Relaxed crystal structures

Ca3Fe2(SeO3)6 (R-3c), relaxed in r2SCAN+U:
{"group": "R-3c", "cell": {"a": 8.537, "c": 39.223}, "sites": [["Ca", "18e", 0.4104, 0, 0.25], ["Fe", "6a", 0, 0, 0.25], ["Fe", "6b", 0, 0, 0], ["Se", "36f", 0.0106, 0.2967, 0.803], ["O", "36f", 0.0612, 0.2295, 0.3913], ["O", "36f", 0.0624, 0.2102, 0.0313], ["O", "36f", 0.0968, 0.221, 0.2192]]}

FeScO3 (P63/mmc), relaxed in r2SCAN+U:
{"group": "P6_3/mmc", "cell": {"a": 3.309, "c": 11.898}, "sites": [["Sc", "2a", 0, 0, 0], ["Fe", "2c", "1/3", "2/3", 0.25], ["O", "2b", 0, 0, 0.25], ["O", "4f", "1/3", "2/3", 0.0823]]}

FeSc2AlO6 (P-6m2), relaxed in r2SCAN+U:
{"group": "P-6m2", "cell": {"a": 3.269, "c": 11.696}, "sites": [["Sc", "2g", 0, 0, 0.2574], ["Fe", "1c", "1/3", "2/3", 0], ["Al", "1f", "2/3", "1/3", 0.5], ["O", "1a", 0, 0, 0], ["O", "1b", 0, 0, 0.5], ["O", "2h", "1/3", "2/3", 0.1718], ["O", "2i", "2/3", "1/3", 0.342]]}

Cu2FeSc3O7 (R3m), relaxed in r2SCAN+U:
{"group": "R3m", "cell": {"a": 3.26, "c": 51.909}, "sites": [["Fe", "3a", 0, 0, 0], ["Sc", "3a", 0, 0, 0.3914], ["Sc", "3a", 0, 0, 0.1667], ["Sc", "3a", 0, 0, 0.2752], ["Cu", "3a", 0, 0, 0.7791], ["Cu", "3a", 0, 0, 0.5543], ["O", "3a", 0, 0, 0.3333], ["O", "3a", 0, 0, 0.0388], ["O", "3a", 0, 0, 0.744], ["O", "3a", 0, 0, 0.8141], ["O", "3a", 0, 0, 0.5192], ["O", "3a", 0, 0, 0.5893], ["O", "3a", 0, 0, 0.9612]]}

Cu2FeSc3O7 (R3m), relaxed in HSE06:
{"group": "R3m", "cell": {"a": 3.258, "c": 51.961}, "sites": [["Fe", "3a", 0, 0, 0], ["Sc", "3a", 0, 0, 0.3912], ["Sc", "3a", 0, 0, 0.1667], ["Sc", "3a", 0, 0, 0.2754], ["Cu", "3a", 0, 0, 0.7789], ["Cu", "3a", 0, 0, 0.5544], ["O", "3a", 0, 0, 0.3333], ["O", "3a", 0, 0, 0.0386], ["O", "3a", 0, 0, 0.7437], ["O", "3a", 0, 0, 0.8142], ["O", "3a", 0, 0, 0.5192], ["O", "3a", 0, 0, 0.5896], ["O", "3a", 0, 0, 0.9614]]}

Na2FeSc3O7 (P63/mmc), relaxed in r2SCAN+U:
{"group": "P6_3/mmc", "cell": {"a": 3.22, "c": 33.573}, "sites": [["Sc", "2a", 0, 0, 0], ["Sc", "4f", "1/3", "2/3", 0.1595], ["Na", "4f", "2/3", "1/3", 0.0796], ["Fe", "2d", "2/3", "1/3", 0.25], ["O", "4f", "1/3", "2/3", 0.0323], ["O", "4e", 0, 0, 0.127], ["O", "4f", "2/3", "1/3", 0.1897], ["O", "2c", "1/3", "2/3", 0.25]]}

Na2FeRh3O7 (P63/mmc), relaxed in r2SCAN+U:
{"group": "P6_3/mmc", "cell": {"a": 3.167, "c": 32.311}, "sites": [["Rh", "2a", 0, 0, 0], ["Rh", "4f", "1/3", "2/3", 0.1558], ["Na", "4f", "2/3", "1/3", 0.0779], ["Fe", "2d", "2/3", "1/3", 0.25], ["O", "4f", "1/3", "2/3", 0.0309], ["O", "4e", 0, 0, 0.1249], ["O", "4f", "2/3", "1/3", 0.1858], ["O", "2c", "1/3", "2/3", 0.25]]}

Cu2FeRh3O7 (R3m), relaxed in r2SCAN+U:
{"group": "R3m", "cell": {"a": 3.159, "c": 51.765}, "sites": [["Fe", "3a", 0, 0, 0], ["Rh", "3a", 0, 0, 0.3923], ["Rh", "3a", 0, 0, 0.1667], ["Rh", "3a", 0, 0, 0.2744], ["Cu", "3a", 0, 0, 0.7795], ["Cu", "3a", 0, 0, 0.5539], ["O", "3a", 0, 0, 0.3333], ["O", "3a", 0, 0, 0.0401], ["O", "3a", 0, 0, 0.7443], ["O", "3a", 0, 0, 0.8146], ["O", "3a", 0, 0, 0.5187], ["O", "3a", 0, 0, 0.589], ["O", "3a", 0, 0, 0.9599]]}

Cu2FeRh3O7 (P63/mmc), relaxed in r2SCAN+U:
{"group": "P6_3/mmc", "cell": {"a": 3.159, "c": 34.514}, "sites": [["Rh", "2a", 0, 0, 0], ["Rh", "4f", "2/3", "1/3", 0.1616], ["Cu", "4f", "1/3", "2/3", 0.0808], ["Fe", "2b", 0, 0, 0.25], ["O", "4f", "1/3", "2/3", 0.0281], ["O", "4f", "1/3", "2/3", 0.1335], ["O", "4e", 0, 0, 0.1899], ["O", "2d", "2/3", "1/3", 0.25]]}

Cu2FeRh3O7 (P-1), relaxed in r2SCAN+U:
{"group": "P-1", "cell": {"a": 3.115, "b": 5.284, "c": 18.6, "alpha": 94.68, "beta": 92.9, "gamma": 91.14}, "sites": [["Cu", "2i", 0.1961, 0.0247, 0.346], ["Cu", "2i", 0.2996, 0.4423, 0.6527], ["Fe", "2i", 0.2198, 0.6123, 0.9444], ["Rh", "2i", 0.152, 0.3333, 0.1962], ["Rh", "2i", 0.2501, 0.7507, 0.5006], ["Rh", "2i", 0.3536, 0.1701, 0.8092], ["O", "2i", 0.1109, 0.6364, 0.1367], ["O", "2i", 0.1667, 0.0037, 0.2471], ["O", "2i", 0.2285, 0.0679, 0.4448], ["O", "2i", 0.254, 0.2996, 0.0045], ["O", "2i", 0.2711, 0.4278, 0.5543], ["O", "2i", 0.3284, 0.48, 0.751], ["O", "2i", 0.3653, 0.8325, 0.8612]]}

Cu2GaRh3O7 (P21/m), no spin, relaxed in r2SCAN+U:
{"group": "P2_1/m", "cell": {"a": 5.271, "b": 3.126, "c": 18.532, "beta": 92.7}, "sites": [["Cu", "2e", 0.0436, 0.25, 0.3458], ["Cu", "2e", 0.421, 0.25, 0.6524], ["Ga", "2e", 0.6317, 0.25, 0.9513], ["Rh", "2e", 0.1354, 0.25, 0.8094], ["Rh", "2e", 0.3749, 0.25, 0.1967], ["Rh", "2e", 0.7508, 0.25, 0.5007], ["O", "2e", 0.0345, 0.25, 0.2471], ["O", "2e", 0.0754, 0.25, 0.4447], ["O", "2e", 0.2994, 0.25, 0.999], ["O", "2e", 0.42, 0.25, 0.5541], ["O", "2e", 0.4487, 0.25, 0.7509], ["O", "2e", 0.6826, 0.25, 0.1377], ["O", "2e", 0.7816, 0.25, 0.8625]]}

CuFeRh4O8 (F-43m), relaxed in r2SCAN+U:
{"group": "F-43m", "cell": {"a": 8.518}, "sites": [["Cu", "4a", 0, 0, 0], ["Fe", "4c", 0.25, 0.25, 0.25], ["Rh", "16e", 0.6263, 0.6263, 0.6263], ["O", "16e", 0.3817, 0.3817, 0.3817], ["O", "16e", 0.8637, 0.8637, 0.8637]]}

CuFeRh4O8 (F-43m), relaxed in HSE06:
{"group": "F-43m", "cell": {"a": 8.498}, "sites": [["Cu", "4a", 0, 0, 0], ["Fe", "4c", 0.25, 0.25, 0.25], ["Rh", "16e", 0.6265, 0.6265, 0.6265], ["O", "16e", 0.3815, 0.3815, 0.3815], ["O", "16e", 0.8612, 0.8612, 0.8612]]}
